Relaxed structures: Fm-3m HfN(100) on Pnna GeAsSe(001)

10 cells of HfN(100) on 2 of GeAsSe(001), with [021] along [100]; the film is strained by +0.9% and +0.9% in the plane and −0.1% along its normal. The learned potential PET-MAD placed the film on the substrate, for up to three pairs of terminations. DFT then relaxed up to 6 Å on each side of the interface, with the rest of the substrate held and the rest of the film rigid, and the same atoms of each slab alone.

The strained slab of Fm-3m HfN(100) alone (60 Hf and 60 N atoms), relaxed in r2SCAN+rVV10:
120
Lattice="10.1823 0 0 0 10.1889 0 0 0 25.6" pbc="T T F"
N 4.241 0.612 7.119
N 7.296 1.631 7.119
N 0.168 2.649 7.119
N 3.223 3.668 7.119
N 6.278 4.687 7.119
N 9.332 5.706 7.119
N 2.205 6.725 7.119
N 5.26 7.744 7.119
N 8.314 8.763 7.119
N 1.187 9.782 7.119
Hf 9.332 0.612 7.303
Hf 2.205 1.631 7.303
Hf 5.26 2.649 7.303
Hf 8.314 3.668 7.303
Hf 1.187 4.687 7.303
Hf 4.241 5.706 7.303
Hf 7.296 6.725 7.303
Hf 0.168 7.744 7.303
Hf 3.223 8.763 7.303
Hf 6.278 9.782 7.303
N 9.332 0.612 9.404
N 2.205 1.631 9.404
N 5.26 2.65 9.404
N 8.314 3.668 9.404
N 1.187 4.687 9.404
N 4.241 5.706 9.404
N 7.296 6.725 9.404
N 0.168 7.744 9.404
N 3.223 8.763 9.404
N 6.278 9.782 9.404
Hf 4.241 0.612 9.465
Hf 7.296 1.631 9.465
Hf 0.169 2.65 9.465
Hf 3.223 3.668 9.465
Hf 6.278 4.687 9.465
Hf 9.332 5.706 9.465
Hf 2.205 6.725 9.465
Hf 5.26 7.744 9.465
Hf 8.314 8.763 9.465
Hf 1.187 9.782 9.465
Hf 9.333 0.612 11.631
Hf 2.205 1.631 11.631
Hf 5.26 2.65 11.631
Hf 8.315 3.669 11.631
Hf 1.187 4.688 11.631
Hf 4.242 5.707 11.631
Hf 7.296 6.726 11.631
Hf 0.169 7.744 11.631
Hf 3.223 8.763 11.631
Hf 6.278 9.782 11.631
N 4.242 0.612 11.724
N 7.296 1.631 11.724
N 0.169 2.65 11.724
N 3.223 3.669 11.724
N 6.278 4.688 11.724
N 9.333 5.707 11.724
N 2.205 6.726 11.724
N 5.26 7.745 11.724
N 8.315 8.763 11.724
N 1.187 9.782 11.724
Hf 4.242 0.612 13.919
N 9.333 0.612 13.919
N 2.205 1.631 13.919
Hf 7.296 1.631 13.919
Hf 0.169 2.65 13.919
N 5.26 2.65 13.919
Hf 3.223 3.669 13.919
N 8.315 3.669 13.919
N 1.187 4.688 13.919
Hf 6.278 4.688 13.919
N 4.242 5.707 13.919
Hf 9.333 5.707 13.919
Hf 2.205 6.726 13.919
N 7.296 6.726 13.919
N 0.169 7.745 13.919
Hf 5.26 7.745 13.919
N 3.223 8.763 13.919
Hf 8.315 8.763 13.919
Hf 1.187 9.782 13.919
N 6.278 9.782 13.919
N 4.245 0.613 16.188
Hf 9.336 0.612 16.165
Hf 2.208 1.631 16.165
N 7.3 1.631 16.188
Hf 5.263 2.65 16.165
N 0.172 2.65 16.188
N 3.227 3.669 16.188
Hf 8.317 3.669 16.165
Hf 1.19 4.688 16.165
N 6.281 4.688 16.188
Hf 4.244 5.706 16.165
N 9.336 5.707 16.188
N 2.208 6.726 16.188
Hf 7.299 6.725 16.165
Hf 0.171 7.744 16.165
N 5.263 7.745 16.188
Hf 3.226 8.763 16.165
N 8.318 8.764 16.188
N 1.19 9.782 16.188
Hf 6.281 9.782 16.165
Hf 4.247 0.613 18.317
Hf 7.302 1.632 18.317
Hf 0.174 2.651 18.317
Hf 3.229 3.669 18.317
Hf 6.283 4.688 18.317
Hf 9.338 5.707 18.317
Hf 2.211 6.726 18.317
Hf 5.265 7.745 18.317
Hf 8.32 8.764 18.317
Hf 1.192 9.783 18.317
N 9.339 0.613 18.51
N 2.212 1.632 18.51
N 5.266 2.651 18.51
N 8.321 3.67 18.51
N 1.193 4.689 18.51
N 4.248 5.708 18.51
N 7.303 6.727 18.51
N 0.175 7.746 18.51
N 3.23 8.764 18.51
N 6.285 9.783 18.51
